Relaxed structures from a DFT study of interstitial H near the interface of pseudomorphic Si on Si0.75Ge0.25(001)

They can include metastable forms and reference structures, such as a clean host or a free molecule. Learned potentials proposed many of the starting structures, and made any amorphous part.

A periodic cell (Ge60HSi420, charge -1), relaxed in HSE06:
481
Lattice="12.287 12.287 0 -12.287 12.287 0 0 0 32.6992" pbc="T T T"
Si -0.615 1.873 0.69
Ge -1.847 5.526 0.712
Si 1.847 6.746 0.706
Si -6.768 8 0.704
Si 5.52 8 0.704
Ge -3.083 9.22 0.712
Ge 9.205 9.22 0.712
Ge 0.636 10.404 0.688
Si -7.977 11.673 0.713
Si 4.31 11.673 0.713
Si -4.299 12.891 0.684
Si 7.988 12.892 0.684
Si -0.616 14.16 0.689
Si -9.221 15.347 0.708
Si 3.065 15.348 0.708
Si -5.546 16.615 0.686
Si 6.741 16.616 0.686
Ge -1.847 17.813 0.712
Si 1.846 19.034 0.706
Ge 0.636 22.691 0.688
Si 2.428 4.895 2.049
Si -6.124 6.167 2.043
Si 6.163 6.167 2.043
Si 2.427 17.182 2.049
Ge 0.013 0.026 2.077
Si -1.216 3.667 2.095
Si -2.446 7.378 2.11
Si 1.243 8.557 2.098
Si -7.386 9.829 2.077
Si 4.901 9.829 2.077
Si -3.739 11.081 2.077
Si 8.549 11.082 2.077
Ge 0.013 12.313 2.077
Si -8.594 13.513 2.069
Si 3.693 13.514 2.069
Ge -4.91 14.753 2.071
Ge 7.377 14.754 2.071
Si -1.216 15.954 2.095
Si -2.445 19.665 2.11
Si 1.242 20.844 2.099
Si 0.608 4.315 3.44
Ge 4.288 5.548 3.419
Si -4.303 6.774 3.417
Si -9.219 9.221 3.448
Si 3.068 9.221 3.448
Si -5.557 10.45 3.443
Si 6.731 10.45 3.442
Si -10.404 12.903 3.449
Si 1.882 12.903 3.449
Si -6.768 14.099 3.442
Si 5.519 14.1 3.442
Si 0.607 16.603 3.441
Ge 4.287 17.836 3.418
Si -4.303 19.061 3.417
Si -3.038 3.058 3.458
Si -0.598 7.967 3.458
Ge -1.887 11.676 3.479
Ge 10.401 11.676 3.48
Si -3.038 15.345 3.458
Si -0.598 20.254 3.458
Ge 1.221 2.458 4.843
Ge -3.675 4.925 4.826
Si 0.005 6.134 4.829
Si 3.643 7.388 4.814
Si -4.925 8.596 4.761
Si 7.362 8.596 4.76
Si -1.212 9.798 4.801
Si -9.797 11.077 4.797
Si 2.489 11.077 4.796
Si -6.144 12.29 4.812
Si 6.143 12.29 4.811
Ge 1.219 14.745 4.843
Ge 4.913 15.947 4.849
Ge -3.675 17.211 4.826
Si 0.004 18.421 4.83
Si 3.643 19.675 4.814
Si -1.212 22.085 4.801
Si -2.479 13.543 4.868
Si 9.809 13.544 4.868
Ge -7.373 15.946 4.851
Si -0.648 1.843 6.237
Si -1.806 5.515 6.217
Si 1.839 6.744 6.19
Ge -6.757 7.958 6.171
Ge 5.53 7.957 6.169
Ge -3.068 9.164 6.168
Ge 0.625 10.465 6.188
Si -7.987 11.725 6.167
Si 4.3 11.726 6.165
Si -4.329 12.935 6.188
Si 7.958 12.936 6.187
Si -0.649 14.129 6.237
Si -5.517 16.578 6.23
Si 6.768 16.58 6.228
Si -1.807 17.801 6.218
Si 1.838 19.031 6.19
Ge -3.068 21.449 6.167
Ge 0.625 22.751 6.189
Si 3.058 3.077 6.252
Si 3.057 15.365 6.251
Si 1.218 8.576 7.538
Si 1.219 20.863 7.54
Si -0.001 0.03 7.601
Si -1.228 3.685 7.596
Si 2.452 4.923 7.58
Si -2.474 7.313 7.575
Ge -7.361 9.878 7.558
Ge 4.925 9.878 7.556
Ge -3.67 11.079 7.571
Ge 8.617 11.079 7.568
Si -0.004 12.317 7.602
Si -8.598 13.524 7.578
Si 3.688 13.524 7.577
Si -4.918 14.749 7.578
Si 7.368 14.751 7.575
Si -1.231 15.969 7.596
Si 2.451 17.209 7.581
Si -6.15 18.394 7.581
Si 6.136 18.394 7.582
Si -2.476 19.599 7.576
Si 0.62 4.305 8.949
Si 4.302 5.494 8.936
Si -4.309 6.708 8.921
Ge 3.031 9.229 8.949
Si 6.773 10.453 8.949
Si -10.438 12.924 8.94
Si 1.848 12.924 8.938
Si -6.761 14.159 8.93
Si 5.525 14.16 8.927
Si -3.08 15.343 8.947
Si 9.206 15.347 8.941
Si 0.617 16.589 8.947
Si 4.3 17.782 8.937
Si -4.311 18.993 8.923
Ge -0.626 7.99 8.953
Si -5.515 10.453 8.952
Si -1.817 11.685 8.976
Si 10.471 11.684 8.972
Ge -0.627 20.274 8.951
Ge 3.032 21.516 8.951
Si 1.265 2.477 10.299
Si -3.724 4.888 10.293
Si 0.027 6.131 10.323
Ge 3.692 7.334 10.348
Ge -4.902 8.581 10.315
Ge 7.384 8.582 10.315
Si -9.89 11.09 10.316
Si 2.393 11.09 10.313
Ge -6.115 12.315 10.321
Ge 6.171 12.316 10.316
Si -2.471 13.509 10.312
Si 9.816 13.513 10.301
Si 1.263 14.763 10.299
Si -7.376 15.967 10.321
Si 4.91 15.966 10.322
Si -3.728 17.171 10.296
Si 0.022 18.412 10.321
Si -1.238 9.854 10.354
Ge 3.693 19.622 10.351
Si -1.233 22.141 10.35
Ge -0.596 1.814 11.67
Si 3.075 3.084 11.689
Ge -1.871 5.56 11.665
Si 1.824 6.734 11.725
Si -6.734 7.947 11.727
Si 5.551 7.944 11.725
Si 9.222 9.246 11.71
Si -3.07 9.252 11.716
Si 0.609 10.439 11.701
Ge -8.029 11.686 11.7
Ge 4.256 11.686 11.693
Si -4.265 12.921 11.729
Si 8.024 12.922 11.718
Ge -0.592 14.099 11.678
Si 3.071 15.371 11.69
Si -5.54 16.575 11.69
Si 6.748 16.583 11.684
Ge -1.876 17.844 11.666
Si 1.819 19.015 11.719
Si 0.611 22.724 11.7
Si 1.248 8.604 13.045
Si 7.39 14.765 13.047
Si 1.245 20.881 13.037
Ge -1.229 3.693 13.099
Si 2.47 4.909 13.071
Si -2.502 7.408 13.059
Ge -7.348 9.803 13.11
Ge 4.923 9.801 13.105
Si -3.697 11.071 13.09
Si 8.609 11.074 13.074
Si 0.004 12.244 13.088
Si -8.634 13.548 13.072
Si 3.641 13.54 13.069
Si -4.914 14.756 13.063
Ge -1.235 15.977 13.103
Si 2.469 17.196 13.072
Si -6.136 18.404 13.077
Si 6.152 18.405 13.08
Si -2.501 19.693 13.063
Si 0.001 24.536 13.077
Si 0.657 4.292 14.439
Si 4.305 5.528 14.437
Si -4.307 6.767 14.438
Ge -0.628 8.021 14.424
Si -1.847 11.666 14.433
Si 10.448 11.656 14.431
Si -10.446 12.869 14.405
Si 1.841 12.865 14.431
Ge 5.526 14.134 14.438
Si 0.652 16.584 14.435
Si 4.302 17.82 14.441
Si -4.31 19.05 14.439
Ge -0.63 20.311 14.424
Si 3.047 21.469 14.439
Si 3.045 9.189 14.465
Si -5.51 10.489 14.5
Si 6.794 10.453 14.463
Ge -6.757 14.094 14.475
Si -3.118 15.383 14.454
Si 9.176 15.389 14.451
Si -9.869 11.03 15.743
Ge 1.25 2.434 15.824
Si -3.697 4.935 15.81
Ge 0.017 6.128 15.831
Si 3.688 7.36 15.808
Si -4.904 8.609 15.796
Si 7.375 8.599 15.806
Si -1.244 9.866 15.828
Si 2.453 11.043 15.804
Si 6.142 12.263 15.826
Ge -2.5 13.514 15.825
Ge 9.811 13.518 15.811
Ge 1.239 14.727 15.824
Si -7.365 16.001 15.814
Si 4.918 16.004 15.824
Si -3.698 17.221 15.811
Ge 0.021 18.418 15.831
Si 3.695 19.655 15.809
Si -1.243 22.15 15.839
Si -6.278 12.216 15.928
Si -0.622 1.844 17.21
Si 3.112 3.111 17.191
Si -1.868 5.517 17.189
Si 1.875 6.773 17.203
Si -6.732 7.973 17.154
Si 5.529 7.989 17.157
Si -3.077 9.218 17.172
Si 9.207 9.21 17.167
Si 0.609 10.46 17.169
Si 4.292 11.661 17.163
Si -4.38 12.872 17.177
Si 7.956 12.882 17.197
Si -0.631 14.133 17.206
Si 3.107 15.369 17.194
Si -5.53 16.599 17.171
Si 6.763 16.592 17.173
Si -1.866 17.805 17.186
Si 1.883 19.053 17.202
Si 0.626 22.746 17.163
Si -8.268 11.573 17.368
H -9.585 11.147 18.361
Si -1.235 3.689 18.543
Si 2.461 4.928 18.545
Si -6.139 6.14 18.523
Si 6.144 6.152 18.523
Si -2.459 7.377 18.525
Si 1.23 8.619 18.526
Si -7.333 9.774 18.545
Si 4.912 9.825 18.52
Si 8.597 11.045 18.534
Si -3.691 11.06 18.529
Si -12.275 12.285 18.531
Si 0.001 12.292 18.537
Si 3.699 13.511 18.525
Si -4.914 14.746 18.519
Si 7.37 14.744 18.526
Si -1.234 15.978 18.544
Si 2.473 17.203 18.544
Si -2.456 19.662 18.526
Si 1.245 20.906 18.52
Si -8.588 13.579 18.551
Si 0.614 4.304 19.889
Si 4.308 5.535 19.888
Si -4.301 6.763 19.88
Si -0.613 7.99 19.875
Si -9.203 9.228 19.87
Si 3.072 9.223 19.88
Si -5.512 10.431 19.886
Si 6.753 10.438 19.881
Si -1.846 11.671 19.878
Si 10.449 11.671 19.873
Si -10.426 12.904 19.866
Si 1.849 12.907 19.877
Si 5.534 14.128 19.884
Si -6.742 14.153 19.889
Si -3.078 15.357 19.881
Si 9.211 15.354 19.886
Si 0.618 16.595 19.881
Si 4.311 17.822 19.892
Si -4.3 19.05 19.877
Si -0.601 20.275 19.865
Si 1.224 2.45 21.228
Si -3.688 4.916 21.229
Si 0.001 6.149 21.23
Si 3.687 7.378 21.233
Si -4.911 8.598 21.244
Si 7.372 8.6 21.234
Si -1.231 9.83 21.229
Si -9.818 11.066 21.22
Si 2.461 11.065 21.231
Si -6.143 12.286 21.223
Si 6.147 12.284 21.232
Si -2.461 13.514 21.23
Si 9.831 13.51 21.232
Si 1.23 14.748 21.229
Si -7.367 15.982 21.244
Si 4.919 15.973 21.232
Si -3.69 17.204 21.229
Si 0.004 18.437 21.23
Si 3.678 19.667 21.232
Si -1.22 22.116 21.224
Si -0.616 1.849 22.583
Si 3.065 3.077 22.578
Si -1.843 5.53 22.58
Si 1.844 6.762 22.582
Si -6.762 7.983 22.583
Si 5.53 7.989 22.585
Si -3.068 9.211 22.589
Si 0.614 10.446 22.578
Si -7.986 11.676 22.58
Si 4.303 11.676 22.583
Si -4.303 12.897 22.579
Si 7.99 12.898 22.583
Si -0.615 14.131 22.578
Si 3.072 15.362 22.581
Si -5.527 16.594 22.591
Si 6.76 16.587 22.584
Si -1.842 17.818 22.576
Si 1.847 19.043 22.586
Si -3.065 21.504 22.577
Si 0.626 22.736 22.574
Si 0 0.002 23.927
Si -1.232 3.688 23.934
Si 2.458 4.917 23.932
Si -6.143 6.145 23.934
Si 6.146 6.149 23.939
Si -2.454 7.37 23.937
Si 1.229 8.605 23.932
Si -7.369 9.832 23.928
Si 4.917 9.833 23.933
Si -3.685 11.059 23.934
Si 8.605 11.056 23.933
Si -0.001 12.289 23.93
Si -8.6 13.521 23.927
Si 3.686 13.519 23.932
Si -4.913 14.743 23.931
Si 7.374 14.743 23.932
Si -1.229 15.975 23.929
Si 2.455 17.201 23.935
Si -2.455 19.66 23.93
Si 1.23 20.891 23.928
Si -3.073 3.072 25.286
Si 0.614 4.304 25.282
Si 4.3 5.532 25.283
Si -4.299 6.755 25.285
Si -0.612 7.987 25.286
Si -9.214 9.219 25.278
Si 3.072 9.219 25.282
Si -5.529 10.443 25.283
Si 6.76 10.444 25.283
Si -1.843 11.675 25.285
Si 10.448 11.675 25.284
Si -10.444 12.906 25.278
Si 1.842 12.905 25.282
Si -6.759 14.131 25.28
Si 5.53 14.131 25.282
Si -3.071 15.357 25.282
Si 0.613 16.588 25.285
Si 4.3 17.816 25.282
Si -4.296 19.047 25.285
Si -0.612 20.276 25.281
Si 1.23 2.461 26.632
Si -3.689 4.912 26.637
Si 0.001 6.144 26.637
Si 3.686 7.375 26.63
Si -4.912 8.6 26.632
Si 7.376 8.602 26.634
Si -1.228 9.831 26.635
Si -9.829 11.063 26.628
Si 2.458 11.063 26.632
Si -6.145 12.287 26.631
Si 6.143 12.287 26.633
Si -2.456 13.518 26.637
Si 9.831 13.517 26.637
Si 1.228 14.747 26.636
Si -7.372 15.973 26.631
Si 4.915 15.973 26.632
Si -3.687 17.199 26.633
Si -0.001 18.432 26.634
Si 3.685 19.662 26.627
Si -1.227 22.118 26.633
Si -0.611 1.848 27.987
Si 3.074 3.074 27.983
Si -1.845 5.526 27.985
Si 1.846 6.761 27.984
Si -6.758 7.984 27.977
Si 5.531 7.985 27.979
Si -3.072 9.217 27.985
Si 9.217 9.219 27.986
Si 0.617 10.446 27.983
Si -7.989 11.675 27.983
Si 4.299 11.675 27.985
Si -4.305 12.902 27.983
Si 7.984 12.902 27.985
Si -0.613 14.133 27.989
Si 3.074 15.361 27.984
Si -5.532 16.585 27.984
Si 6.753 16.585 27.987
Si -1.845 17.813 27.984
Si 1.845 19.049 27.981
Si 0.618 22.734 27.98
Si -1.228 3.688 29.343
Si 2.461 4.919 29.333
Si 6.136 6.141 29.332
Si -2.463 7.369 29.331
Si 1.233 8.605 29.334
Si -7.37 9.826 29.325
Si 4.918 9.827 29.327
Si -3.687 11.062 29.336
Si 8.601 11.063 29.337
Si -12.281 12.289 29.332
Si 0.005 12.289 29.334
Si -8.6 13.52 29.337
Si 3.687 13.52 29.338
Si -4.921 14.742 29.337
Si 7.366 14.741 29.339
Si -1.229 15.975 29.343
Si 2.459 17.207 29.332
Si 6.134 18.428 29.332
Si -2.463 19.656 29.33
Si 1.233 20.892 29.332
Si 0.623 4.305 30.687
Si 4.296 5.531 30.694
Si -4.312 6.759 30.678
Si -0.615 7.982 30.672
Si -9.204 9.211 30.683
Si 3.083 9.211 30.684
Si -5.535 10.446 30.682
Si 6.753 10.446 30.683
Si -1.84 11.681 30.681
Si 10.449 11.682 30.681
Si -10.441 12.903 30.689
Si 1.846 12.903 30.689
Si -6.762 14.132 30.697
Si 5.525 14.132 30.698
Si -3.079 15.355 30.688
Si 9.209 15.355 30.688
Si 0.622 16.592 30.686
Si 4.295 17.819 30.694
Si -4.312 19.046 30.678
Si -0.615 20.27 30.671
Si 1.232 2.461 32.04
Si -3.714 4.912 32.023
Si 0.021 6.155 32.031
Si -4.946 8.594 32.027
Si 7.341 8.595 32.027
Si -1.232 9.826 32.005
Si -9.789 11.063 32.025
Si 2.498 11.063 32.026
Si -6.145 12.284 32.043
Si 6.143 12.284 32.044
Si -2.454 13.517 32.045
Si 9.834 13.517 32.045
Si 1.231 14.748 32.04
Si -7.386 15.975 32.05
Si 4.901 15.976 32.05
Si -3.715 17.199 32.023
Si 0.02 18.443 32.03
Si -1.232 22.113 32.005
Si 3.684 7.372 32.053
Si 3.683 19.66 32.053
